Relaxed point defects in Zr4AlC3 (P63/mmc)

Each is one defect in a periodic cell, named by the atoms that it adds and removes. Nearby atoms may have rearranged, and its site needn't be the most stable one. Unless it was free, the lattice is the bulk crystal's, which may come from another functional.

Fe in place of one Al atom (Al13C42FeZr56, net moment 2 μB), relaxed in LDA:
112
Lattice="-8.2335 -2.8522 0 6.5868 -5.7043 0 0 0 24.935" pbc="T T T"
C -1.649 -8.55 0.02
C -3.297 -5.702 0.021
C -0.006 -5.699 0.019
C 3.29 -5.698 0.016
C -4.941 -2.851 0.016
C -1.651 -2.848 0.018
C 1.645 -2.848 0.02
Zr 1.639 -6.652 1.313
Zr -1.65 -6.648 1.328
Zr -6.589 -3.795 1.313
Zr -3.298 -3.803 1.323
Zr -0.007 -3.804 1.315
Zr 3.295 -3.798 1.318
Zr -1.647 -0.942 1.314
C -0.005 -7.596 2.74
C 1.639 -4.755 2.749
C -3.302 -1.9 2.742
C -0.004 -1.89 2.745
C -4.921 -4.761 2.779
C -1.659 -4.759 2.787
C 4.94 -4.732 2.785
Zr -1.629 -8.544 3.939
Zr 3.285 -5.706 3.898
Zr 1.631 -2.854 3.887
Zr -4.96 -2.838 3.912
Zr -1.652 -2.832 3.894
Zr -3.292 -5.702 3.975
Zr 0 -5.714 3.953
Fe -0.854 -7.146 6.235
Al 1.699 -6.674 6.235
Al -6.577 -3.866 6.235
Al 3.011 -3.938 6.235
Al -0.024 -3.737 6.235
Al -3.302 -3.506 6.235
Al -1.613 -0.933 6.235
Zr -1.628 -8.544 8.53
Zr -3.292 -5.702 8.494
Zr 0.001 -5.714 8.516
Zr 3.286 -5.706 8.571
Zr 1.631 -2.854 8.582
Zr -4.96 -2.838 8.557
Zr -1.652 -2.832 8.575
C -0.005 -7.596 9.729
C -4.92 -4.761 9.69
C -1.659 -4.759 9.682
C 1.639 -4.755 9.72
C 4.94 -4.732 9.684
C -3.301 -1.9 9.727
C -0.004 -1.89 9.724
Zr -1.649 -6.648 11.141
Zr -3.297 -3.803 11.147
Zr 1.639 -6.652 11.156
Zr -6.589 -3.795 11.156
Zr -0.006 -3.804 11.154
Zr 3.295 -3.797 11.151
Zr -1.647 -0.942 11.155
C -1.649 -8.55 12.449
C -3.296 -5.701 12.448
C -0.006 -5.699 12.45
C 1.645 -2.848 12.45
C 3.291 -5.698 12.453
C -4.94 -2.85 12.453
C -1.65 -2.848 12.451
Zr -0.003 -7.601 13.75
Zr 1.643 -4.75 13.748
Zr -4.944 -4.75 13.747
Zr -1.651 -4.749 13.745
Zr 4.94 -4.749 13.746
Zr -3.296 -1.896 13.747
Zr -0.002 -1.897 13.746
C -1.649 -6.651 15.192
C 1.644 -6.651 15.195
C -6.589 -3.799 15.195
C -3.296 -3.799 15.196
C -0.002 -3.798 15.194
C 3.29 -3.798 15.196
C -1.65 -0.946 15.195
Zr -1.649 -8.552 16.348
Zr -3.296 -5.7 16.347
Zr -0.004 -5.7 16.349
Zr 3.291 -5.7 16.349
Zr -1.649 -2.848 16.349
Zr 1.643 -2.848 16.348
Zr -4.943 -2.847 16.35
Al -0.006 -7.601 18.702
Al -4.941 -4.753 18.702
Al -1.649 -4.752 18.702
Al 1.641 -4.75 18.702
Al 4.94 -4.748 18.702
Al -3.294 -1.897 18.702
Al -0.001 -1.896 18.702
Zr -1.65 -8.552 21.056
Zr -3.297 -5.7 21.057
Zr -0.005 -5.7 21.055
Zr 3.291 -5.7 21.055
Zr -4.943 -2.847 21.054
Zr -1.65 -2.848 21.055
Zr 1.643 -2.848 21.056
C -1.65 -6.651 22.212
C 1.643 -6.651 22.209
C -6.59 -3.799 22.209
C -3.296 -3.799 22.208
C -0.003 -3.798 22.21
C 3.29 -3.798 22.208
C -1.65 -0.946 22.209
Zr -0.003 -7.601 23.655
Zr 1.643 -4.75 23.656
Zr -4.944 -4.75 23.657
Zr -1.652 -4.749 23.659
Zr 4.939 -4.749 23.658
Zr -3.297 -1.896 23.657
Zr -0.003 -1.897 23.658
